Relaxed surfaces of La4Rh2Au (I-42d)

Miller indices refer to the conventional cell with roughly a = 9.3 Å, c = 8.9 Å. A slab's termination, or an adsorbate's site, needn't be the most stable one. Unless it was free, the lattice is the bulk crystal's, which may come from another functional.

A (100) slab (10 Au, 40 La and 20 Rh atoms), relaxed in r2SCAN+rVV10 with the first 16 atoms held:
70
Lattice="8.7814 0 0 0 9.2204 0 0 0 38.6909" pbc="T T F"
Rh 7.684 5.85 17.04
Rh 3.293 7.981 17.04
La 5.08 5.166 17.622
La 5.897 8.664 17.622
Rh 5.488 2.305 18.106
La 2.884 1.724 18.789
La 8.092 2.886 18.789
Au 0 0 19.345
Au 2.195 4.61 19.345
La 8.092 6.334 19.901
La 2.884 7.497 19.901
Rh 5.488 6.915 20.585
La 5.897 0.556 21.069
La 5.08 4.054 21.069
Rh 3.293 1.24 21.651
Rh 7.684 3.371 21.651
La 4.407 4.597 8.05
La 6.161 8.712 8.352
Rh 5.332 2.249 9.048
La 7.857 3.28 9.447
Rh 5.805 6.466 9.507
Au 8.712 0.319 9.947
La 2.745 1.772 9.893
Au 1.935 4.729 9.87
La 3.087 7.428 10.736
La 8.231 6.705 10.836
La 5.17 4.33 11.682
La 5.879 0.864 11.776
Rh 5.68 7.285 12.223
Rh 7.708 3.362 12.394
Rh 3.211 1.332 12.537
La 0.612 0.483 12.948
La 1.557 4.039 12.886
Rh 1.158 6.902 13.387
La 7.32 6.144 14.291
La 3.691 7.495 14.272
Au 6.499 9.064 14.594
Au 4.404 4.537 14.674
La 7.237 2.737 15.276
La 3.671 1.72 15.36
Rh 1.054 2.292 15.979
La 1.517 5.118 16.444
La 0.66 8.642 16.451
La 0.66 0.579 22.24
La 1.517 4.102 22.247
Rh 1.054 6.929 22.712
La 3.671 7.5 23.331
La 7.237 6.483 23.415
Au 4.404 4.684 24.017
Au 6.499 0.157 24.097
La 3.691 1.726 24.419
La 7.32 3.076 24.4
Rh 1.158 2.318 25.304
La 0.612 8.738 25.742
La 1.557 5.182 25.805
Rh 3.211 7.889 26.154
Rh 7.708 5.858 26.297
Rh 5.68 1.935 26.467
La 5.879 8.356 26.914
La 5.17 4.89 27.009
La 8.231 2.516 27.855
La 3.087 1.793 27.955
Au 8.712 8.901 28.744
Au 1.935 4.492 28.821
La 2.745 7.448 28.798
Rh 5.805 2.754 29.184
La 7.857 5.94 29.244
Rh 5.332 6.972 29.643
La 6.161 0.509 30.339
La 4.407 4.624 30.641

A (213) slab (10 Au, 40 La and 20 Rh atoms), relaxed in r2SCAN+rVV10 with the first 28 atoms held:
70
Lattice="7.8604 0 0 -2.4526 19.8955 0 0 0 28.8165" pbc="T T F"
Rh 6.12 13.373 12.147
La 2.446 4.948 12.594
La 1.024 9.09 12.649
La 1.249 14.9 12.574
Rh 1.962 1.523 12.788
La 6.376 6.53 12.888
Au -0.503 17.229 13.363
La 4.954 15.465 13.836
Au 5.88 0.538 13.959
La -0.229 2.995 14.062
La -0.346 12.091 14.146
Rh 4.642 4.573 14.213
La 3.584 12.126 14.152
Rh 5.892 9.656 14.303
Rh 0.712 6.297 14.534
La 3.476 2.014 15.036
La 3.702 7.823 14.961
La 2.446 17.768 14.981
Rh 1.962 14.342 15.175
La -1.485 19.349 15.275
Au 1.95 10.153 15.75
La -0.454 8.388 16.223
Au 5.88 13.357 16.346
La -0.229 15.814 16.449
La 2.106 5.015 16.533
La 6.037 5.05 16.539
Rh 4.642 17.393 16.6
Rh 0.484 2.579 16.69
La -2.146 19.228 7.85
La 4.239 1.433 8.174
La 5.043 5.886 9.339
La 2.452 17.478 9.296
Au 1.162 14.68 9.417
Rh -0.281 19.158 9.391
La 1.114 7.02 9.494
Rh 5.974 0.43 9.683
Rh 3.298 4.154 9.702
La 1.085 2.119 10.194
La 0.094 11.925 10.252
La -1.329 16.241 10.322
La 3.971 13.632 10.447
Rh -0.708 8.282 10.469
Au -0.373 4.635 10.841
La 5.065 2.753 11.454
Au 3.484 7.524 11.49
Rh 3.645 16.475 11.543
La 5 10.062 11.699
La 5.022 19.08 11.709
Rh 2.113 11.816 11.854
La 1.075 19.392 11.897
La 4.93 10.577 17.129
La 6.117 1.01 17.285
La 3.544 14.929 17.349
Rh 0.638 18.783 17.337
La 0.995 12.478 17.435
Rh 4.498 7.671 17.701
Au 4.124 3.211 18.02
Rh 5.441 19.173 18.399
La 1.871 1.229 18.649
Au 0.367 6.516 18.589
Rh -0.355 10.422 18.821
La 2.549 17.939 18.949
La 1.977 9.254 18.999
Rh 3.48 12.093 19.038
Rh 0.618 15.113 19.019
La -1.25 17.151 19.542
La 5.938 8.22 19.673
La 5.961 13.024 19.721
Au 4.125 15.502 20.318
La 1.935 13.42 20.709

A (213) slab (16 Au, 64 La and 32 Rh atoms), relaxed in r2SCAN+rVV10 with the first 28 atoms held:
112
Lattice="7.8604 0 0 -2.4526 19.8955 0 0 0 35.9771" pbc="T T F"
Au 1.95 10.153 15.75
La -0.454 8.388 16.223
Au 5.88 13.357 16.346
La -0.229 15.814 16.449
La 2.106 5.015 16.533
La 6.037 5.05 16.539
Rh 4.642 17.393 16.6
Rh 0.484 2.579 16.69
Rh 0.712 19.116 16.92
La 6.154 0.747 17.348
La 4.898 10.691 17.367
La 3.476 14.833 17.423
Rh 4.414 7.266 17.562
La 0.968 12.273 17.662
Au 4.402 3.076 18.136
La 1.998 1.312 18.61
Au 0.472 6.281 18.733
La 2.224 8.738 18.836
La 2.106 17.834 18.92
La -1.824 17.869 18.926
Rh -0.766 10.316 18.986
Rh 0.484 15.399 19.077
Rh 3.164 12.04 19.307
La 6.154 13.566 19.735
La 7.351 3.615 19.754
La 5.929 7.757 19.81
Rh 6.867 0.189 19.949
La 3.421 5.196 20.049
La -2.168 19.359 7.926
La 4.252 1.608 8.209
La 5.338 6.007 9.238
La 1.423 6.737 9.312
La 2.431 17.552 9.328
Au 1.214 14.699 9.403
Rh -0.278 19.266 9.435
Rh 5.887 0.464 9.78
Rh 3.351 4.268 9.806
La 0.214 11.859 10.12
La 1.102 2.26 10.224
La 4.006 13.569 10.344
La -1.299 16.265 10.29
Rh -0.562 7.912 10.475
Au -0.35 4.777 10.914
Au 3.595 7.384 11.366
La 5.019 2.912 11.483
Rh 3.746 16.418 11.475
La 5.051 9.977 11.614
La 5.023 19.152 11.724
Rh 2.121 11.741 11.828
Rh 6.134 13.2 11.84
La 1.04 19.507 11.947
La 1.082 8.937 12.442
La 1.268 14.788 12.537
La 2.329 5.022 12.675
Rh 1.895 1.659 12.852
La 6.273 6.516 12.988
Au -0.413 17.178 13.3
La 4.996 15.398 13.68
Au 5.876 0.503 14.016
La -0.283 2.993 14.114
La -0.388 11.972 14.054
Rh 5.857 9.62 14.209
La 3.591 12.145 14.181
Rh 4.58 4.568 14.313
Rh 0.673 6.307 14.638
La 2.492 17.663 14.946
La 3.653 7.855 14.978
La 3.461 2.019 15.079
Rh 1.954 14.324 15.169
La -1.469 19.295 15.258
Au 4.404 15.953 20.568
La 1.981 14.131 20.969
La 4.645 1.701 21.249
La 4.513 10.712 21.247
Au 0.48 19.113 21.203
La 0.584 10.776 21.281
Rh 2.932 8.229 21.359
Rh 1.631 3.343 21.583
Rh 5.569 4.858 21.755
La 0.699 6.379 22.051
La 0.474 0.775 22.199
Rh -0.991 12.986 22.225
La -0.375 16.469 22.343
La 3.499 17.996 22.7
Au -0.975 8.734 22.939
La 4.541 6.912 23.318
La 4.72 14.383 23.394
Au 2.921 11.898 23.556
Rh 1.883 15.758 23.745
Rh 5.552 1.303 23.8
La 7.022 3.767 23.919
La 3.094 3.735 24.007
La 1.994 9.1 24.189
La 5.915 11.076 24.544
La 0.628 19.656 24.496
La 0.604 13.509 24.557
Rh 5.686 17.452 24.6
Rh 1.456 6.261 24.843
Au 1.101 1.891 25.343
Rh 2.111 17.829 25.474
Rh 4.513 8.973 25.849
Au 5.266 5.203 25.935
La 4.22 19.816 25.859
Rh 0.578 10.673 26.111
Rh 5.544 13.574 26.075
La -0.972 7.911 26.216
La -0.357 16.548 26.255
La 3.693 15.79 26.383
La 2.917 6.871 26.816
La 3.013 11.507 26.861
Au 1.361 14.112 27.529
La -0.964 12.158 27.795

A (211) slab (12 Au, 48 La and 24 Rh atoms), relaxed in r2SCAN+rVV10 with the first 32 atoms held:
84
Lattice="12.7329 0 0 0.6206 15.7085 0 0 0 26.8374" pbc="T T F"
La 5.372 0.489 11.552
La 6.914 4.587 11.645
La 5.682 8.343 11.552
La 7.225 12.441 11.645
La 12.476 3.284 12.136
La 12.612 7.212 12.106
La 12.786 11.138 12.136
La 12.923 15.066 12.106
Au 2.135 0.891 12.531
Rh 10.185 4.77 12.496
Au 2.445 8.746 12.531
Rh 10.495 12.624 12.496
La 8.884 7.019 13.408
La 9.194 14.874 13.408
Au 6.987 2.178 13.464
La 3.75 3.233 13.542
Rh 5.614 6.154 13.499
Au 7.297 10.033 13.464
La 4.06 11.088 13.542
Rh 5.924 14.008 13.499
Rh 1.533 4.837 13.86
Rh 1.843 12.691 13.86
Rh 10.927 0.807 14.001
Rh 11.238 8.662 14.001
La 9.553 3.06 14.79
La 3.323 6.958 14.8
La 9.863 10.914 14.79
La 3.633 14.812 14.8
La 12.049 5.637 15.285
La 12.359 13.492 15.285
La 0.548 1.881 15.378
La 0.858 9.735 15.378
La 11.278 2.595 7.951
La 1.666 14.989 8.143
La 0.887 7.252 8.247
La 6.386 1.32 8.34
La 5.692 5.475 8.323
La 6.442 9.266 8.34
La 5.735 13.349 8.281
Au 8.338 3.616 8.805
Au 8.303 11.694 8.869
Rh 4.119 7.529 9.041
Rh 4.3 15.474 9.054
Au 0.363 4.672 9.546
La 2.479 2.274 9.575
La 2.712 10.02 9.649
Rh 11.932 0.985 9.694
Rh 12.49 8.798 9.695
Au 0.809 12.652 9.697
La 10.453 13.774 9.658
La 10.057 5.933 9.759
Rh 7.734 7.372 10.05
Rh 7.941 15.086 9.993
Rh 4.898 3.377 10.146
Rh 5.071 11.257 10.144
La 9.656 9.659 10.773
La 9.326 1.732 10.972
La 3.168 5.724 11.001
La 3.477 13.533 11.121
La 6.513 4.642 15.6
La 6.521 8.411 16.115
La 6.558 12.336 16.059
La 6.114 0.689 16.187
Au 9.023 6.378 16.314
Rh 4.078 9.905 16.301
Au 9.143 14.154 16.312
Rh 4.043 2.586 16.684
Rh 11.821 3.25 17.115
Rh 12.242 11.267 17.107
La 2.087 4.452 17.322
Rh 4.588 5.795 17.261
Au 0.831 7.33 17.294
Rh 8.527 10.338 17.325
La 2.636 12.304 17.3
Rh 4.76 14.151 17.295
Au 1.024 15.138 17.329
La 10.237 0.786 17.357
Rh 7.91 2.663 17.426
La 10.68 8.696 17.382
La 2.952 0.589 18.335
La 3.517 8.316 18.274
La 10.086 12.209 18.342
La 9.769 4.363 18.363
La 5.648 3.779 18.815

A (314) slab (12 Au, 48 La and 24 Rh atoms), relaxed in r2SCAN+rVV10 with the first 32 atoms held:
84
Lattice="7.8604 0 0 2.9552 27.0771 0 0 0 28.4351" pbc="T T F"
La 6.657 20.908 12.293
Au 3.428 6.48 12.407
La 5.179 8.919 12.726
Rh 2.189 10.477 13.015
Rh 1.962 0.305 13.081
La 2.446 3.734 13.189
Au 4.905 23.159 13.284
Rh 6.12 12.166 13.487
La 6.376 5.284 13.622
La 1.024 7.855 13.61
Rh 3.439 15.532 13.553
La 5.062 17.972 13.611
La 8.992 18.006 13.621
La 2.501 21.359 13.6
La 9.109 13.649 14.047
Au 8.835 26.298 14.161
La 7.632 1.66 14.48
Rh 4.642 3.218 14.769
Rh 7.37 20.123 14.835
La 7.853 23.552 14.943
Au 7.358 15.899 15.038
Rh 0.712 4.907 15.241
Rh 5.892 8.273 15.307
La 3.476 0.596 15.363
La 3.584 10.747 15.375
La 7.514 10.712 15.365
La 4.954 14.1 15.354
La 3.923 25.102 15.376
La 3.702 6.39 15.801
Au 3.428 19.039 15.915
La 5.179 21.478 16.234
Rh 10.05 23.036 16.523
La 3.261 25.554 8.05
La 4.398 1.048 8.385
La 7.557 23.998 8.733
Au 6.683 20.915 9.068
Rh 10.036 23.342 9.386
Rh 5.508 25.811 9.487
La 5.498 18.087 9.811
Rh 8.718 26.57 9.819
La 9.524 20.48 9.968
La 5.121 5.141 10.108
La 1.217 5.991 10.244
La 4.493 22.598 10.186
Rh 3.341 3.316 10.253
La 1.201 1.137 10.544
La 2.204 16.739 10.607
Au 9.313 13.729 10.818
Rh 4.461 15.529 11.056
Rh 7.736 18.167 11.211
Rh 7.192 7.139 11.306
Au 7.503 3.575 11.394
La 8.155 10.91 11.417
Rh 3.625 19.55 11.57
La 5.071 1.67 11.833
La 4.115 12.667 11.846
Rh 8.564 22.868 11.751
La 10.385 25.153 11.762
La 6.791 15.12 11.882
La 6.556 25.414 12.032
La 2.467 16.143 16.41
Au 1.851 8.714 16.667
Rh 1.889 13.151 16.829
Rh 0.538 0.887 17.021
La 6.128 3.309 16.975
La 7.367 6.944 16.983
La 6.376 18.071 16.961
La 2.046 3.451 17.118
La 8.93 20.456 17.075
Rh 6.101 24.551 17.304
La 9.018 26.193 17.489
Au 5.86 12.09 17.555
Rh 4.959 15.817 18.031
La 7.317 14.803 18.319
Au 4.216 1.478 18.357
Rh 8.879 17.602 18.416
La 3.389 13.452 18.709
La 3.677 22.995 18.749
Rh 5.845 20.485 18.781
La 4.889 26.694 18.791
La 7.499 23.126 18.993
La 3.391 18.258 19.272
Au 9.704 20.946 20.089
La 7.315 19.09 20.264

A (413) slab (12 Au, 48 La and 24 Rh atoms), relaxed in r2SCAN+rVV10 with the first 35 atoms held:
84
Lattice="7.8604 0 0 -3.4579 26.7235 0 0 0 28.2015" pbc="T T F"
La -1.429 18.636 11.92
Rh 6.622 6.273 12.107
La 0.496 3.911 12.177
Au 5.408 2.29 12.707
Rh 5.145 12.243 12.69
La 5.456 8.875 12.784
Rh 4.917 16.537 12.862
La 1.752 7.524 13.08
Rh 1.489 0.832 13.168
Au 3.428 24.146 13.151
La 4.426 5.089 13.273
La 2.727 18.437 13.288
La -2.799 21.624 13.442
La 1.131 21.65 13.466
La 1.024 25.889 13.697
Rh 1.214 13.526 13.885
La 2.948 11.165 13.954
Au 0 9.544 14.484
Rh -0.263 19.497 14.467
La 0.049 16.128 14.561
Rh -0.491 23.791 14.639
Au 1.478 4.676 14.928
Rh 3.942 8.085 14.945
La 4.204 14.778 14.858
La -0.982 12.342 15.05
La -2.681 25.69 15.065
La 3.112 2.154 15.219
La 7.042 2.18 15.243
La 6.934 6.419 15.474
La 5.401 18.418 15.731
Rh 3.667 20.78 15.662
Rh 5.647 0.027 16.244
Au 2.453 16.797 16.261
La 2.501 23.382 16.338
Rh 5.42 4.321 16.416
La 2.961 26.422 7.909
Au 3.769 1.431 8.009
La -1.027 25.463 8.161
La 1.486 3.582 8.3
Rh 0.495 1.014 9.173
Rh 4.666 24.654 9.444
La 4.897 21.464 9.478
La 5.763 3.05 9.581
Rh -0.573 5.094 9.642
La 0.836 7.358 9.629
Au 6.135 9.198 9.73
La 4.66 6.528 9.815
La 3.898 11.285 10.221
Rh 0.956 25.852 10.173
La 2.185 23.472 10.382
Rh 2.62 4.933 10.622
Au -0.283 21.474 10.849
La 2.875 1.455 11.005
Rh 2.81 8.832 11.004
Rh 3.334 20.757 11.159
La 0.301 10.704 11.412
Rh 1.858 12.751 11.357
La 3.241 14.996 11.423
La 7.173 0.11 11.486
Au 0.81 16.729 11.55
La -1.362 24.394 11.559
La -0.807 14.082 11.689
La -1.362 22.012 16.45
La 5.372 9.611 16.713
Au 3.459 12.195 16.694
Rh -1.414 15.162 16.702
La 1.571 19.543 16.726
La 3.175 6.32 16.848
La 1.542 9.696 17.282
La 1.109 14.041 17.341
Rh 1.685 1.288 17.398
La -0.014 25.738 17.558
Au -2.781 24.176 17.924
La 0.689 3.926 18.047
Rh -0.543 11.585 18.123
La 4.559 2.612 18.242
Rh 0.111 7.579 18.304
La 5.429 13.546 18.446
La 7.444 0.148 18.496
Rh 4.16 8.377 18.916
La 5.985 6.143 19.292
Au 3.15 4.807 19.711
La 6.526 9.859 19.91
La 2.136 7.54 20.29

A (102) slab (12 Au, 48 La and 24 Rh atoms), relaxed in r2SCAN+rVV10 with the first 34 atoms held:
84
Lattice="9.2204 0 0 0 20.4248 0 0 0 27.5325" pbc="T T F"
La 5.166 12.909 11.665
Au 0 4.549 11.784
Rh 3.371 7.102 11.784
Au 0 9.655 11.784
Rh 1.24 17.315 11.784
La 5.166 1.296 11.903
La 6.334 8.857 12.167
Rh 2.305 13.171 12.242
La 8.664 12.558 12.403
La 2.886 9.861 12.645
La 7.497 18.718 12.905
La 4.054 16.022 13.147
Rh 6.915 15.409 13.308
La 1.724 19.722 13.383
La 0.556 6.859 13.647
Rh 7.981 1.052 13.766
Au 4.61 3.605 13.766
Rh 5.85 11.265 13.766
Au 4.61 18.924 13.766
La 0.556 15.67 13.885
La 1.724 2.807 14.149
Rh 6.915 7.12 14.224
La 4.054 6.508 14.385
La 7.497 3.811 14.627
La 2.886 12.668 14.887
La 8.664 9.972 15.13
Rh 2.305 9.359 15.29
La 6.334 13.672 15.365
La 5.166 0.809 15.629
Rh 1.24 5.215 15.748
Au 0 12.874 15.748
Rh 3.371 15.427 15.748
Au 0 17.98 15.748
La 5.166 9.62 15.867
Au 9.036 1.559 8.043
La 6.335 13.228 8.121
La 2.762 2.4 8.283
La 7.509 4.373 8.301
La 6.195 0.445 8.429
La 7.746 9.948 8.996
Rh 1.007 4.046 9.247
La 4.518 7.661 9.165
Rh 7.171 7.35 9.522
La 0.81 19.209 9.513
Rh 3.358 0.045 9.599
Au 4.861 10.695 9.601
Rh 8.259 13.038 9.583
Rh 5.716 3.14 9.724
La 1.92 11.533 9.655
Au 4.734 15.288 9.725
La 0.707 7.063 9.947
La 1.796 15.08 10.294
Rh 7.224 19.309 10.26
La 4.328 18.301 10.432
La 7.495 15.983 10.685
La 8.654 1.721 11.129
La 3.04 4.425 11.103
La 6.383 5.398 11.548
Rh 2.167 1.418 11.574
La 6.333 17.097 16.063
La 2.992 18.058 16.435
La 8.631 0.401 16.453
Rh 2.271 1.488 16.551
La 7.404 6.533 16.815
La 4.06 4.044 17.015
La 1.729 7.497 17.241
Rh 6.933 3.241 17.277
Au 4.645 7.145 17.761
Rh 1.805 13.395 17.776
Rh 5.613 19.62 17.79
Rh 8.221 9.401 17.915
La 0.56 15.782 17.869
La 0.529 3.526 17.982
Au 5.319 11.754 17.973
Rh 7.031 15.168 18.002
La 2.308 10.943 18.149
La 4.357 14.618 18.42
Rh 0.591 18.636 18.365
La 8.144 12.654 18.628
La 2.85 0.157 18.79
La 6.382 1.75 19.219
La 7.426 18.285 19.309
La 6.406 9.204 19.437
Au 9.133 0.689 19.553

A (110) slab (4 Au, 16 La and 8 Rh atoms), relaxed in r2SCAN+rVV10 with the first 11 atoms held:
28
Lattice="7.8604 0 0 -2.9552 7.2837 0 0 0 27.9261" pbc="T T F"
Rh 4.917 5.952 11.833
La 4.204 3.293 11.906
La 1.526 0.788 12.728
La 0.049 4.43 12.692
La 2.727 6.935 13.514
Rh 6.395 2.311 13.586
Au 2.453 3.642 14.34
Rh -0.263 6.794 15.093
La 5.401 5.134 15.165
La 0.157 1.711 15.952
La 4.087 1.711 15.988
Au 0.123 0.011 7.796
La 2.639 1.824 8.671
Rh 4.837 3.469 9.182
La 2.89 5.497 9.426
La -1.19 5.384 9.485
La 6.903 1.577 10.164
Rh 1.227 3.313 10.371
Au 3.93 0.053 10.884
La 1.405 5.129 16.633
Rh 3.676 6.89 17.121
Au 6.356 3.67 17.734
Rh 2.614 2.463 18.326
La -1.152 7.052 18.375
La 3.963 4.847 19.184
La 5.29 1.115 19.348
Rh 1.413 5.944 19.319
La 0.644 3.319 19.884
